Relaxed structures: Pnma SrY2O4(001) on Fd-3m Ge(110)

2 cells of SrY2O4(001) on 3 of Ge(110), with [010] along [1-1-2]; the film is strained by +1.8% and −2.3% in the plane and −0.1% along its normal. The learned potential PET-MAD placed the film on the substrate, for up to three pairs of terminations. DFT then relaxed up to 6 Å on each side of the interface, with the rest of the substrate held and the rest of the film rigid, and the same atoms of each slab alone.

The interface (66 Ge, 6 H, 64 O, 16 Sr and 32 Y atoms), relaxed in r2SCAN+rVV10:
184
Lattice="4.0008 5.658 0 -8.0016 5.658 0 0 0 60.48" pbc="T T F"
H -6 5.136 7.448
H -1.999 5.136 7.448
H 2.002 5.136 7.448
H 0.011 1.942 7.451
H -3.99 7.6 7.451
H 0.011 7.6 7.451
Ge -3.997 2.852 8.693
Ge 0.004 2.852 8.693
Ge -1.997 4.229 8.693
Ge 2.004 4.229 8.693
Ge -3.997 8.509 8.693
Ge -1.997 9.887 8.693
Ge 0.004 1.418 10.664
Ge -5.998 5.659 10.665
Ge -1.997 5.659 10.665
Ge 2.004 5.659 10.665
Ge -3.997 7.076 10.664
Ge 0.004 7.076 10.664
Ge -3.999 2.829 12.667
Ge 0.002 2.829 12.667
Ge -5.999 4.246 12.667
Ge -1.998 4.246 12.667
Ge 2.003 4.246 12.667
Ge -3.999 8.487 12.667
Ge 0 1.415 14.668
Ge -6.001 5.658 14.668
Ge -2 5.658 14.668
Ge 2 5.658 14.668
Ge -4.001 7.072 14.668
Ge 0 7.072 14.668
Ge -4.001 2.829 16.668
Ge 0 2.829 16.668
Ge -6.001 4.244 16.668
Ge -2 4.244 16.668
Ge 2 4.244 16.668
Ge -4.001 8.487 16.668
Ge 0 1.415 18.668
Ge -6.001 5.658 18.668
Ge -2 5.658 18.668
Ge 2 5.658 18.668
Ge -4.001 7.072 18.668
Ge 0 7.072 18.668
Ge -4.001 2.829 20.669
Ge 0 2.829 20.669
Ge -6.001 4.244 20.669
Ge -2 4.244 20.669
Ge 2 4.244 20.669
Ge -4.001 8.487 20.669
Ge 0 1.415 22.669
Ge -6.001 5.658 22.669
Ge -2 5.658 22.669
Ge 2 5.658 22.669
Ge -4.001 7.072 22.669
Ge 0 7.072 22.669
Ge -0.008 2.846 24.635
Ge 2.004 4.225 24.628
Ge -2.021 4.247 24.71
Ge -6.002 4.26 24.68
Ge -3.991 8.482 24.675
Ge -0.021 8.478 24.67
Ge -0.043 1.498 26.646
Ge -6.032 5.742 26.641
Ge 2.025 5.654 26.578
Ge 0.01 7.03 26.629
Ge -3.994 7.067 26.682
Ge -2.006 5.633 26.775
Ge -1.86 9.789 28.484
Ge -4.061 8.645 28.564
Ge -2.043 3.99 28.686
Ge 1.882 4.535 28.715
Ge 0.095 2.69 28.785
Ge -0.019 8.153 28.78
O -5.809 4.869 30.241
O -3.85 7.752 30.25
O -2.29 4.661 30.618
Sr 0.247 0.487 31.025
Sr 2.29 3.31 31.349
Y -4.125 5.818 31.414
Y -0.282 5.3 31.519
Y -2.083 8.59 31.486
Y -2.416 2.492 31.61
O -0.169 3.002 31.939
O 1.941 5.87 31.914
O -0.397 7.37 31.94
O -5.795 6.905 32.632
O -3.68 9.721 32.652
O -4.625 4.211 32.929
O -2.835 6.845 32.962
O -0.271 5.157 33.746
O -2.256 2.426 33.806
Y -0.031 2.9 34.149
Y -6.274 5.21 34.145
Y 1.969 5.757 34.162
Y -4.258 8.009 34.212
Sr -0.688 7.608 34.456
Sr -2.703 4.807 34.605
O 0.011 0.734 34.948
O 2.029 3.595 34.896
O -4.801 6.266 35.422
O -2.74 9.072 35.377
O -0.762 3.423 36.195
O 1.238 6.252 36.195
O -3.977 3.583 36.658
O -1.977 6.412 36.658
Sr 1.317 1.954 36.981
Sr 3.318 4.783 36.981
Y -2.274 2.374 37.427
Y -0.273 5.203 37.427
Y -4.018 5.726 37.459
Y -2.017 8.555 37.459
O -6.263 5.199 37.826
O -4.262 8.028 37.826
O -0.643 1.215 38.578
O 1.357 4.044 38.578
O -1.732 4.121 38.946
O 0.268 6.95 38.946
O -4.116 5.797 39.697
O -2.115 8.626 39.697
Y -0.103 2.961 40.097
Y -6.361 5.267 40.065
Y 1.898 5.79 40.097
Y -4.361 8.096 40.065
Sr -3.694 3.382 40.543
Sr -1.693 6.211 40.543
O -6.401 7.411 40.869
O -4.401 10.24 40.869
O -1.618 1.916 41.327
O 0.382 4.745 41.327
O -5.618 4.744 42.134
O -3.618 7.573 42.134
O -2.401 4.582 42.593
O -0.4 7.411 42.593
Sr 0.307 0.556 42.918
Sr 2.308 3.385 42.918
Y -2.361 2.437 43.397
Y -0.361 5.266 43.397
Y -4.104 5.79 43.364
Y -2.104 8.619 43.364
O -0.116 2.967 43.764
O 1.885 5.796 43.764
O -5.734 6.951 44.517
O -3.733 9.78 44.517
O -4.644 4.045 44.883
O -2.643 6.874 44.883
O -2.262 2.369 45.636
O -0.262 5.197 45.636
Y -0.018 2.897 46.003
Y -6.275 5.203 46.035
Y 1.983 5.726 46.003
Y -4.274 8.032 46.035
Sr -2.684 4.783 46.482
Sr -0.683 7.612 46.482
O 0.024 0.753 46.806
O 2.024 3.582 46.806
O -4.761 6.25 47.265
O -2.76 9.079 47.265
O -0.762 3.423 48.071
O 1.238 6.252 48.071
O -4.007 3.595 48.494
O -2.006 6.424 48.494
Sr 1.269 1.993 48.889
Sr 3.269 4.822 48.889
Y -2.28 2.375 49.288
Y -0.279 5.204 49.288
Y -4.011 5.719 49.335
Y -2.01 8.548 49.335
O -6.267 5.195 49.671
O -4.266 8.024 49.671
O -0.671 1.239 50.428
O 1.329 4.068 50.428
O -1.898 4.228 50.701
O 0.102 7.056 50.701
O -4.209 5.862 51.727
O -2.209 8.691 51.727
Y -6.593 5.427 51.804
Y -4.593 8.256 51.804
Y -0.224 3.046 52.097
Y 1.776 5.875 52.097
Sr -3.756 3.419 52.22
Sr -1.756 6.248 52.22
O -6.469 7.461 52.483
O -4.469 10.29 52.483
O -1.978 2.165 52.997
O 0.022 4.994 52.997

The strained slab of Pnma SrY2O4(001) alone (64 O, 16 Sr and 32 Y atoms), relaxed in r2SCAN+rVV10:
112
Lattice="4.0008 5.658 0 -8.0016 5.658 0 0 0 35.84" pbc="T T F"
O -5.967 4.983 6.671
O -3.967 7.812 6.67
O -2.471 4.632 7.174
O -0.47 7.461 7.174
Sr 0.262 0.578 7.442
Sr 2.263 3.406 7.443
Y -4.222 5.871 7.583
Y -2.222 8.7 7.583
Y -2.583 2.59 7.826
Y -0.582 5.419 7.825
O -0.205 3.029 7.915
O 1.796 5.858 7.915
O -5.888 7.049 8.947
O -3.888 9.878 8.947
O -4.686 4.077 9.235
O -2.686 6.907 9.235
O -2.278 2.373 9.959
O -0.277 5.202 9.959
Y -0.023 2.9 10.305
Y 1.978 5.729 10.304
Y -6.286 5.208 10.377
Y -4.285 8.037 10.377
Sr -2.736 4.82 10.773
Sr -0.735 7.649 10.774
O -0.018 0.775 11.127
O 1.983 3.604 11.127
O -4.794 6.275 11.602
O -2.793 9.104 11.602
O -0.77 3.425 12.373
O 1.23 6.254 12.373
O -3.985 3.585 12.835
O -1.985 6.414 12.835
Sr 1.309 1.957 13.158
Sr 3.31 4.785 13.158
Y -2.282 2.376 13.605
Y -0.281 5.205 13.605
Y -4.026 5.728 13.636
Y -2.025 8.557 13.636
O -6.271 5.201 14.004
O -4.271 8.03 14.004
O -0.652 1.217 14.755
O 1.349 4.046 14.755
O -1.74 4.123 15.123
O 0.26 6.952 15.123
O -4.124 5.799 15.874
O -2.124 8.628 15.874
Y -6.369 5.269 16.242
Y -4.369 8.098 16.242
Y -0.111 2.963 16.275
Y 1.889 5.792 16.275
Sr -3.702 3.385 16.721
Sr -1.701 6.213 16.721
O -6.409 7.413 17.047
O -4.409 10.242 17.047
O -1.626 1.918 17.504
O 0.374 4.747 17.504
O -5.626 4.746 18.312
O -3.626 7.575 18.312
O -2.409 4.584 18.77
O -0.409 7.413 18.77
Sr 0.299 0.558 19.096
Sr 2.3 3.387 19.096
Y -4.112 5.792 19.542
Y -2.112 8.621 19.542
Y -2.369 2.439 19.574
Y -0.369 5.268 19.574
O -0.124 2.969 19.942
O 1.877 5.798 19.942
O -5.742 6.953 20.694
O -3.742 9.782 20.694
O -4.652 4.047 21.061
O -2.651 6.876 21.061
O -2.27 2.371 21.813
O -0.27 5.2 21.813
Y -0.026 2.899 22.181
Y -6.283 5.205 22.212
Y 1.975 5.728 22.181
Y -4.282 8.034 22.212
Sr -2.692 4.785 22.659
Sr -0.692 7.614 22.659
O 0.015 0.755 22.983
O 2.016 3.584 22.983
O -4.769 6.252 23.443
O -2.768 9.081 23.443
O -0.77 3.425 24.249
O 1.23 6.254 24.249
O -4.015 3.597 24.672
O -2.014 6.426 24.672
Sr 1.26 1.995 25.067
Sr 3.261 4.824 25.067
Y -2.288 2.377 25.465
Y -0.287 5.206 25.465
Y -4.019 5.721 25.512
Y -2.018 8.55 25.512
O -6.275 5.197 25.848
O -4.274 8.026 25.848
O -0.679 1.241 26.605
O 1.321 4.07 26.605
O -1.906 4.23 26.879
O 0.094 7.059 26.879
O -4.217 5.864 27.904
O -2.217 8.693 27.904
Y -6.601 5.429 27.981
Y -4.601 8.258 27.981
Y -0.232 3.048 28.274
Y 1.768 5.877 28.274
Sr -3.765 3.421 28.398
Sr -1.764 6.25 28.398
O -6.478 7.463 28.66
O -4.477 10.292 28.66
O -1.987 2.167 29.174
O 0.014 4.996 29.174
